Relaxed structures: I4/mmm HfH2(101) on P-4m2 AlGaAs2(100) [zincblende (110)]

12 cells of HfH2(101) on 5 of AlGaAs2(100), with [1-1-1] along [02-1]; the film is strained by +3.4% and −4.0% in the plane and +0.5% along its normal. The learned potential PET-MAD placed the film on the substrate, for up to three pairs of terminations. DFT then relaxed up to 6 Å on each side of the interface, with the rest of the substrate held and the rest of the film rigid, and the same atoms of each slab alone.

The interface (30 Al, 60 As, 30 Ga, 96 H and 48 Hf atoms), relaxed in r2SCAN+rVV10:
264
Lattice="-7.9918 5.6719 0 -3.9959 -11.3438 0 0 0 48" pbc="T T F"
As -4.005 -10.103 7.13
As -8.001 -4.431 7.13
As -4.005 -4.431 7.13
As -8.001 1.241 7.13
As -4.005 1.241 7.13
Al -6.002 -8.917 7.787
Al -9.998 -3.245 7.787
Al -6.002 -3.245 7.787
Al -2.006 -3.245 7.787
Al -6.002 2.427 7.787
Ga -3.996 -11.322 9.277
Ga -7.992 -5.65 9.277
Ga -3.996 -5.65 9.277
Ga -7.992 0.022 9.277
Ga -3.996 0.022 9.277
As -9.991 -7.084 9.369
As -5.995 -7.084 9.369
As -9.991 -1.412 9.369
As -5.995 -1.412 9.369
As -1.999 -1.412 9.369
As -3.999 -9.939 11.343
As -7.995 -4.267 11.343
As -3.999 -4.267 11.343
As -7.995 1.404 11.343
As -3.999 1.405 11.343
Al -5.996 -8.516 11.369
Al -9.992 -2.844 11.369
Al -5.996 -2.844 11.369
Al -2 -2.844 11.369
Al -5.996 2.828 11.369
As -5.994 -7.093 13.354
Ga -7.992 -5.672 13.354
Ga -3.996 -5.672 13.354
As -9.99 -1.421 13.354
As -5.994 -1.421 13.354
As -1.998 -1.421 13.354
Ga -7.992 0 13.354
Ga -3.996 0 13.354
Ga 0 0 13.354
As -5.994 4.251 13.354
As -3.996 -9.923 15.352
Al -5.994 -8.508 15.352
As -7.992 -4.251 15.352
As -3.996 -4.251 15.352
Al -9.99 -2.836 15.352
Al -5.994 -2.836 15.352
Al -1.998 -2.836 15.352
As -7.992 1.421 15.352
As -3.996 1.421 15.352
Al -5.994 2.836 15.352
As -5.994 -7.093 17.35
Ga -7.992 -5.672 17.35
Ga -3.996 -5.672 17.35
As -9.99 -1.421 17.35
As -5.994 -1.421 17.35
As -1.998 -1.421 17.35
Ga -7.992 0 17.35
Ga -3.996 0 17.35
Ga 0 0 17.35
As -5.994 4.251 17.35
As -3.996 -9.923 19.348
Al -5.994 -8.508 19.348
As -7.992 -4.251 19.348
As -3.996 -4.251 19.348
Al -9.99 -2.836 19.348
Al -5.994 -2.836 19.348
Al -1.998 -2.836 19.348
As -7.992 1.421 19.348
As -3.996 1.421 19.348
Al -5.994 2.836 19.348
As -5.994 -7.093 21.346
Ga -7.992 -5.672 21.346
Ga -3.996 -5.672 21.346
As -9.99 -1.421 21.346
As -5.994 -1.421 21.346
As -1.998 -1.421 21.346
Ga -7.992 0 21.346
Ga -3.996 0 21.346
Ga 0 0 21.346
As -5.994 4.251 21.346
As -3.996 -9.923 23.344
Al -5.994 -8.508 23.344
As -7.992 -4.251 23.344
As -3.996 -4.251 23.344
Al -9.99 -2.836 23.344
Al -5.994 -2.836 23.344
Al -1.998 -2.836 23.344
As -7.992 1.421 23.344
As -3.996 1.421 23.344
Al -5.994 2.836 23.344
Ga -8.001 -5.747 25.283
Ga -4.025 -5.682 25.325
As -9.985 -1.386 25.303
As -5.968 -1.372 25.335
As -2.019 -1.372 25.29
Ga -7.96 0.007 25.329
Ga -7.979 5.613 25.304
As -6.002 -7.136 25.387
Ga -3.995 0.093 25.433
As -5.985 4.167 25.427
As -4.043 -9.944 27.244
As -7.982 -4.255 27.191
As -4.045 -4.103 27.195
Al -10.032 -2.911 27.2
Al -1.936 -2.885 27.17
Al -6.077 -2.754 27.335
As -7.939 1.392 27.34
Al -5.977 -8.484 27.461
As -3.954 1.348 27.625
Al -5.949 2.848 27.566
As -10.251 -1.573 29.131
Ga -3.718 -5.273 29.259
As -1.602 -1.724 29.252
Ga -8.539 0.061 29.308
Ga -4.048 -11.094 29.375
Ga -7.763 -5.194 29.4
As -9.867 -6.839 29.516
As -6.187 -1.616 29.525
Ga -3.86 -0.407 29.522
As -5.85 -7.207 29.611
H -3.287 -9.003 31.121
H -2.398 1.019 31.112
H -7.839 1.556 31.104
H -4.898 2.69 31.097
H -5.63 -3.857 31.16
H -8.306 -1.898 31.247
H -2.933 -5.755 31.418
H -2.812 -2.394 31.362
H -8.68 -5.192 31.548
H -7.731 4.704 31.502
Hf -7.839 -6.966 31.615
Hf -1.812 -4.081 31.579
H -5.332 -0.4 31.587
Hf -5.189 -8.84 31.736
Hf -7.543 -3.647 31.726
Hf -1.698 -0.779 31.731
Hf -4.862 -5.573 31.778
Hf -10.576 -5.06 31.815
Hf -10.157 -1.855 31.829
Hf -7.228 -0.232 31.805
Hf -6.762 3.033 31.809
Hf -4.662 -2.23 31.874
Hf -4.2 1.117 31.987
H -5.981 -7.125 32.204
H -7.087 -8.691 32.53
H -4.06 -7.346 32.515
H -6.802 -5.399 32.492
H -3.771 -4.013 32.5
H -9.121 -0.189 32.53
H -8.792 3.12 32.453
H -4.511 -10.623 32.554
H -9.7 -6.795 32.561
H -9.424 -3.57 32.562
H -6.536 -2.063 32.567
H -3.506 -0.701 32.635
H -6.122 1.252 32.6
H -7.881 -7.079 33.844
H -1.944 -4.267 33.806
H -5.253 -8.971 33.866
H -4.923 -5.707 33.877
H -10.588 -5.217 33.879
H -7.602 -3.8 33.858
H -4.604 -2.382 33.91
H -10.238 -1.901 33.932
H -1.612 -0.956 33.858
H -7.272 -0.463 33.891
H -6.938 2.836 33.882
H -4.272 0.921 33.979
Hf -8.852 2.951 34.531
Hf -4.503 -10.758 34.586
Hf -7.132 -8.841 34.607
Hf -4.137 -7.441 34.596
Hf -9.792 -6.985 34.565
Hf -6.828 -5.525 34.585
Hf -3.817 -4.15 34.559
Hf -9.479 -3.661 34.59
Hf -6.51 -2.241 34.589
Hf -3.496 -0.843 34.622
Hf -9.163 -0.327 34.582
Hf -6.19 1.092 34.625
H -3.396 -9.23 35.292
H -6.042 -7.305 35.261
H -3.061 -5.906 35.289
H -8.72 -5.443 35.274
H -5.721 -4.011 35.291
H -2.735 -2.621 35.278
H -8.402 -2.119 35.291
H -5.409 -0.711 35.296
H -2.401 0.706 35.297
H -8.083 1.205 35.284
H -5.053 2.604 35.3
H -7.724 4.466 35.275
H -4.202 -7.672 36.662
H -6.866 -5.781 36.662
H -3.869 -4.363 36.662
H -9.53 -3.891 36.662
H -6.533 -2.473 36.662
H -3.536 -1.055 36.662
H -9.197 -0.582 36.662
H -0.539 0.363 36.662
H -6.2 0.836 36.662
H -3.203 2.254 36.662
H -8.864 2.726 36.662
H -5.867 4.144 36.662
Hf -3.429 -9.433 37.336
Hf -6.093 -7.543 37.336
Hf -3.096 -6.125 37.336
Hf -8.757 -5.652 37.336
Hf -5.76 -4.234 37.336
Hf -2.763 -2.816 37.336
Hf -8.424 -2.343 37.336
Hf -5.427 -0.925 37.336
Hf -2.43 0.493 37.336
Hf -8.091 0.965 37.336
Hf -5.094 2.383 37.336
Hf -7.758 4.274 37.336
H -5.316 -9.307 38.086
H -7.98 -7.416 38.086
H -4.983 -5.998 38.086
H -10.644 -5.525 38.086
H -1.986 -4.58 38.086
H -7.647 -4.107 38.086
H -4.65 -2.689 38.086
H -10.311 -2.217 38.086
H -1.653 -1.271 38.086
H -7.314 -0.799 38.086
H -4.317 0.619 38.086
H -6.981 2.51 38.086
H -3.399 -9.615 39.412
H -6.063 -7.724 39.412
H -3.066 -6.306 39.412
H -8.727 -5.834 39.412
H -5.73 -4.416 39.412
H -2.733 -2.998 39.412
H -8.394 -2.525 39.412
H -5.397 -1.107 39.412
H -2.4 0.311 39.412
H -8.061 0.783 39.412
H -5.064 2.201 39.412
H -7.728 4.092 39.412
Hf -5.295 -9.491 40.114
Hf -7.959 -7.6 40.114
Hf -4.962 -6.183 40.114
Hf -10.623 -5.71 40.114
Hf -1.965 -4.764 40.114
Hf -7.626 -4.292 40.114
Hf -4.629 -2.874 40.114
Hf -10.29 -2.401 40.114
Hf -1.632 -1.456 40.114
Hf -7.293 -0.983 40.114
Hf -4.296 0.435 40.114
Hf -6.96 2.325 40.114
H -4.188 -7.927 40.911
H -6.852 -6.037 40.911
H -3.855 -4.619 40.911
H -9.515 -4.146 40.911
H -6.519 -2.728 40.911
H -3.522 -1.31 40.911
H -9.182 -0.837 40.911
H -0.525 0.108 40.911
H -6.186 0.581 40.911
H -3.189 1.999 40.911
H -8.849 2.471 40.911
H -5.853 3.889 40.911

The strained slab of I4/mmm HfH2(101) alone (96 H and 48 Hf atoms), relaxed in r2SCAN+rVV10:
144
Lattice="-7.9918 5.6719 0 -3.9959 -11.3438 0 0 0 23.04" pbc="T T F"
H -3.271 -8.772 6.542
H -5.935 -6.881 6.542
H -2.938 -5.463 6.542
H -8.599 -4.991 6.542
H -5.602 -3.573 6.542
H -2.605 -2.155 6.542
H -8.266 -1.682 6.542
H -5.269 -0.264 6.542
H -2.272 1.154 6.542
H -7.933 1.626 6.542
H -4.936 3.045 6.542
H -7.6 4.935 6.542
Hf -5.165 -8.617 7.393
Hf -7.829 -6.726 7.393
Hf -4.832 -5.308 7.393
Hf -10.493 -4.836 7.393
Hf -1.835 -3.89 7.393
Hf -7.496 -3.418 7.393
Hf -4.499 -2 7.393
Hf -10.16 -1.527 7.393
Hf -1.502 -0.582 7.393
Hf -7.163 -0.109 7.393
Hf -4.166 1.309 7.393
Hf -6.83 3.2 7.393
H -4.403 -10.396 8.053
H -7.067 -8.506 8.053
H -4.07 -7.088 8.053
H -9.731 -6.615 8.053
H -6.734 -5.197 8.053
H -3.737 -3.779 8.053
H -9.398 -3.307 8.053
H -6.401 -1.889 8.053
H -3.404 -0.471 8.053
H -9.065 0.002 8.053
H -6.068 1.42 8.053
H -8.732 3.311 8.053
H -5.203 -8.845 9.386
H -7.867 -6.954 9.386
H -4.87 -5.536 9.386
H -10.531 -5.063 9.386
H -1.873 -4.118 9.386
H -7.534 -3.645 9.386
H -4.537 -2.227 9.386
H -10.198 -1.755 9.386
H -1.54 -0.809 9.386
H -7.201 -0.337 9.386
H -4.204 1.081 9.386
H -6.868 2.972 9.386
Hf -4.443 -10.634 10.135
Hf -7.107 -8.743 10.135
Hf -4.11 -7.325 10.135
Hf -9.771 -6.853 10.135
Hf -6.774 -5.435 10.135
Hf -3.777 -4.017 10.135
Hf -9.438 -3.544 10.135
Hf -6.441 -2.126 10.135
Hf -3.444 -0.708 10.135
Hf -9.105 -0.235 10.135
Hf -6.108 1.183 10.135
Hf -8.772 3.073 10.135
H -3.344 -9.105 10.825
H -6.008 -7.215 10.825
H -3.011 -5.796 10.825
H -8.672 -5.324 10.825
H -5.675 -3.906 10.825
H -2.678 -2.488 10.825
H -8.339 -2.015 10.825
H -5.342 -0.597 10.825
H -2.345 0.821 10.825
H -8.006 1.293 10.825
H -5.009 2.711 10.825
H -7.673 4.602 10.825
H -4.495 -10.893 12.198
H -7.158 -9.003 12.198
H -4.162 -7.585 12.198
H -9.822 -7.112 12.198
H -6.825 -5.694 12.198
H -3.829 -4.276 12.198
H -9.489 -3.804 12.198
H -6.492 -2.386 12.198
H -3.496 -0.968 12.198
H -9.156 -0.495 12.198
H -6.159 0.923 12.198
H -8.823 2.814 12.198
Hf -3.388 -9.346 12.873
Hf -6.052 -7.456 12.873
Hf -3.055 -6.038 12.873
Hf -8.716 -5.565 12.873
Hf -5.719 -4.147 12.873
Hf -2.722 -2.729 12.873
Hf -8.383 -2.256 12.873
Hf -5.386 -0.838 12.873
Hf -2.389 0.58 12.873
Hf -8.05 1.052 12.873
Hf -5.053 2.47 12.873
Hf -7.717 4.361 12.873
H -5.276 -9.22 13.622
H -7.939 -7.329 13.622
H -4.942 -5.911 13.622
H -10.603 -5.438 13.622
H -1.946 -4.493 13.622
H -7.606 -4.02 13.622
H -4.609 -2.602 13.622
H -10.27 -2.13 13.622
H -1.613 -1.184 13.622
H -7.273 -0.712 13.622
H -4.277 0.706 13.622
H -6.94 2.597 13.622
H -3.358 -9.528 14.948
H -6.022 -7.637 14.948
H -3.025 -6.219 14.948
H -8.686 -5.747 14.948
H -5.689 -4.329 14.948
H -2.692 -2.911 14.948
H -8.353 -2.438 14.948
H -5.356 -1.02 14.948
H -2.359 0.398 14.948
H -8.02 0.871 14.948
H -5.023 2.288 14.948
H -7.687 4.179 14.948
Hf -5.254 -9.404 15.65
Hf -7.918 -7.513 15.65
Hf -4.921 -6.095 15.65
Hf -10.582 -5.623 15.65
Hf -1.925 -4.677 15.65
Hf -7.585 -4.205 15.65
Hf -4.588 -2.787 15.65
Hf -10.249 -2.314 15.65
Hf -1.591 -1.369 15.65
Hf -7.252 -0.896 15.65
Hf -4.255 0.522 15.65
Hf -6.919 2.413 15.65
H -4.147 -7.84 16.447
H -6.811 -5.949 16.447
H -3.814 -4.531 16.447
H -9.475 -4.059 16.447
H -6.478 -2.641 16.447
H -3.481 -1.223 16.447
H -9.142 -0.75 16.447
H -0.484 0.195 16.447
H -6.145 0.668 16.447
H -3.148 2.086 16.447
H -8.809 2.558 16.447
H -5.812 3.976 16.447

The interface (30 Al, 60 As, 30 Ga, 96 H and 48 Hf atoms), relaxed in r2SCAN+rVV10:
264
Lattice="-7.9918 5.6719 0 -3.9959 -11.3438 0 0 0 48" pbc="T T F"
As -5.997 -7.261 7.123
As -9.993 -1.589 7.123
As -5.997 -1.589 7.123
As -2.001 -1.589 7.123
As -5.997 4.082 7.123
Ga -7.995 -6.09 7.814
Ga -3.999 -6.09 7.814
Ga -7.995 -0.418 7.814
Ga -3.999 -0.418 7.814
Ga -7.995 5.254 7.814
Al -5.994 -8.497 9.254
Al -9.99 -2.825 9.254
Al -5.994 -2.825 9.254
Al -1.998 -2.825 9.254
Al -5.994 2.846 9.254
As -3.998 -9.912 9.372
As -7.994 -4.241 9.372
As -3.998 -4.24 9.372
As -7.994 1.431 9.372
As -3.998 1.431 9.372
As -5.991 -7.128 11.326
As -9.987 -1.456 11.326
As -5.991 -1.456 11.326
As -1.995 -1.456 11.326
As -5.991 4.216 11.326
Ga -7.988 -5.69 11.37
Ga -3.992 -5.69 11.37
Ga -7.988 -0.018 11.37
Ga -3.992 -0.018 11.37
Ga -7.988 5.654 11.37
As -3.996 -9.923 13.348
Al -5.994 -8.508 13.348
As -7.992 -4.251 13.348
As -3.996 -4.251 13.348
Al -9.99 -2.836 13.348
Al -5.994 -2.836 13.348
Al -1.998 -2.836 13.348
As -7.992 1.421 13.348
As -3.996 1.421 13.348
Al -5.994 2.836 13.348
As -5.994 -7.093 15.346
Ga -7.992 -5.672 15.346
Ga -3.996 -5.672 15.346
As -9.99 -1.421 15.346
As -5.994 -1.421 15.346
As -1.998 -1.421 15.346
Ga -7.992 0 15.346
Ga -3.996 0 15.346
Ga 0 0 15.346
As -5.994 4.251 15.346
As -3.996 -9.923 17.344
Al -5.994 -8.508 17.344
As -7.992 -4.251 17.344
As -3.996 -4.251 17.344
Al -9.99 -2.836 17.344
Al -5.994 -2.836 17.344
Al -1.998 -2.836 17.344
As -7.992 1.421 17.344
As -3.996 1.421 17.344
Al -5.994 2.836 17.344
As -5.994 -7.093 19.342
Ga -7.992 -5.672 19.342
Ga -3.996 -5.672 19.342
As -9.99 -1.421 19.342
As -5.994 -1.421 19.342
As -1.998 -1.421 19.342
Ga -7.992 0 19.342
Ga -3.996 0 19.342
Ga 0 0 19.342
As -5.994 4.251 19.342
As -3.996 -9.923 21.34
Al -5.994 -8.508 21.34
As -7.992 -4.251 21.34
As -3.996 -4.251 21.34
Al -9.99 -2.836 21.34
Al -5.994 -2.836 21.34
Al -1.998 -2.836 21.34
As -7.992 1.421 21.34
As -3.996 1.421 21.34
Al -5.994 2.836 21.34
As -5.994 -7.093 23.338
Ga -7.992 -5.672 23.338
Ga -3.996 -5.672 23.338
As -9.99 -1.421 23.338
As -5.994 -1.421 23.338
As -1.998 -1.421 23.338
Ga -7.992 0 23.338
Ga -3.996 0 23.338
Ga 0 0 23.338
As -5.994 4.251 23.338
As -3.985 -9.911 25.308
Al -6.01 -8.514 25.34
As -7.969 -4.203 25.322
As -4.008 -4.205 25.272
Al -1.973 -2.897 25.295
Al -9.964 -2.83 25.334
Al -5.987 2.773 25.297
Al -5.99 -2.756 25.422
As -7.97 1.342 25.414
As -3.992 1.379 25.372
Ga -3.929 -5.747 27.121
As -6.039 -6.968 27.241
As -2.033 -1.477 27.248
As -5.959 4.218 27.243
Ga -8.02 5.544 27.182
Ga -8.071 -5.592 27.319
As -9.927 -1.457 27.359
Ga -3.956 0.005 27.426
Ga -7.924 -0.013 27.531
As -5.932 -1.506 27.611
As -4.235 -10.13 29.103
As -3.66 -4.546 29.225
Al -5.517 -8.065 29.325
Al -10.556 -2.804 29.325
Al -2.022 -2.697 29.343
Al -5.639 3.143 29.398
As -8.191 -4.428 29.515
Al -5.892 -3.257 29.498
As -7.843 1.646 29.509
As -3.844 1.302 29.586
H -4.436 -1.828 31.084
H -9.878 -1.342 31.052
H -1.323 -0.505 31.117
H -6.928 -0.178 31.123
H -7.652 -6.686 31.167
H -5.013 -8.605 31.339
H -10.309 -4.737 31.283
H -4.826 -5.237 31.393
H -6.696 3.321 31.38
H -1.761 -3.795 31.458
Hf -3.861 -6.941 31.604
H -7.345 -3.242 31.58
Hf -3.726 -3.61 31.734
Hf -3.227 -0.338 31.744
Hf -5.91 1.503 31.683
Hf -4.182 -10.356 31.817
Hf -6.931 -8.4 31.818
Hf -9.545 -6.496 31.756
Hf -8.804 0.171 31.803
Hf -8.596 3.454 31.839
Hf -6.674 -5.073 31.881
Hf -9.244 -3.086 31.866
Hf -6.208 -1.734 32.025
H -4.035 1.373 32.142
H -2.825 -5.398 32.444
H -5.803 -6.866 32.531
H -2.102 1.161 32.522
H -4.865 3.09 32.547
H -3.164 -8.713 32.558
H -8.545 -4.914 32.59
H -2.536 -2.125 32.567
H -8.143 -1.587 32.618
H -5.115 -0.193 32.558
H -7.758 1.695 32.574
H -7.447 4.94 32.566
H -5.528 -3.553 32.662
H -3.981 -7.122 33.843
H -4.289 -10.43 33.932
H -6.966 -8.557 33.898
H -9.64 -6.65 33.882
H -6.634 -5.231 33.93
H -3.645 -3.81 33.871
H -9.309 -3.321 33.928
H -3.294 -0.481 33.88
H -8.972 -0.014 33.887
H -5.933 1.41 33.872
H -8.634 3.274 33.894
H -6.309 -1.933 34.013
Hf -2.892 -5.571 34.549
Hf -3.216 -8.864 34.599
Hf -5.854 -6.997 34.584
Hf -8.545 -5.102 34.61
Hf -5.528 -3.694 34.645
Hf -2.549 -2.263 34.6
Hf -5.175 -0.347 34.63
Hf -2.185 1.048 34.608
Hf -7.847 1.512 34.587
Hf -4.879 2.963 34.608
Hf -7.527 4.829 34.605
Hf -8.229 -1.76 34.65
H -5.105 -8.762 35.31
H -7.761 -6.868 35.314
H -4.768 -5.472 35.298
H -10.441 -4.976 35.31
H -1.776 -4.053 35.294
H -7.445 -3.565 35.318
H -4.438 -2.144 35.321
H -10.126 -1.654 35.304
H -1.442 -0.737 35.312
H -7.093 -0.244 35.321
H -4.086 1.188 35.283
H -6.77 3.049 35.301
H -3.25 -9.104 36.686
H -5.914 -7.214 36.686
H -2.917 -5.796 36.686
H -8.578 -5.323 36.686
H -5.581 -3.905 36.686
H -2.584 -2.487 36.686
H -8.245 -2.014 36.686
H -5.248 -0.596 36.686
H -2.251 0.822 36.686
H -7.912 1.294 36.686
H -4.915 2.712 36.686
H -7.579 4.603 36.686
Hf -5.141 -8.975 37.36
Hf -7.805 -7.084 37.36
Hf -4.808 -5.666 37.36
Hf -10.469 -5.194 37.36
Hf -1.811 -4.248 37.36
Hf -7.472 -3.776 37.36
Hf -4.475 -2.358 37.36
Hf -10.136 -1.885 37.36
Hf -1.478 -0.94 37.36
Hf -7.139 -0.467 37.36
Hf -4.142 0.951 37.36
Hf -6.806 2.841 37.36
H -4.364 -10.739 38.11
H -7.028 -8.848 38.11
H -4.031 -7.43 38.11
H -9.692 -6.958 38.11
H -6.695 -5.54 38.11
H -3.698 -4.122 38.11
H -9.359 -3.649 38.11
H -6.362 -2.231 38.11
H -3.365 -0.813 38.11
H -9.026 -0.341 38.11
H -6.029 1.077 38.11
H -8.693 2.968 38.11
H -5.111 -9.157 39.436
H -7.775 -7.266 39.436
H -4.778 -5.848 39.436
H -10.439 -5.375 39.436
H -1.781 -4.43 39.436
H -7.442 -3.957 39.436
H -4.445 -2.539 39.436
H -10.106 -2.067 39.436
H -1.448 -1.121 39.436
H -7.109 -0.649 39.436
H -4.112 0.769 39.436
H -6.776 2.66 39.436
Hf -4.343 -10.923 40.138
Hf -7.007 -9.033 40.138
Hf -4.01 -7.615 40.138
Hf -9.671 -7.142 40.138
Hf -6.674 -5.724 40.138
Hf -3.677 -4.306 40.138
Hf -9.338 -3.833 40.138
Hf -6.341 -2.416 40.138
Hf -3.344 -0.998 40.138
Hf -9.005 -0.525 40.138
Hf -6.008 0.893 40.138
Hf -8.672 2.784 40.138
H -5.9 -7.469 40.935
H -2.903 -6.051 40.935
H -8.564 -5.578 40.935
H -5.567 -4.16 40.935
H -11.228 -3.688 40.935
H -2.57 -2.742 40.935
H -8.231 -2.269 40.935
H -5.234 -0.852 40.935
H -2.237 0.566 40.935
H -7.898 1.039 40.935
H -4.901 2.457 40.935
H -7.565 4.348 40.935
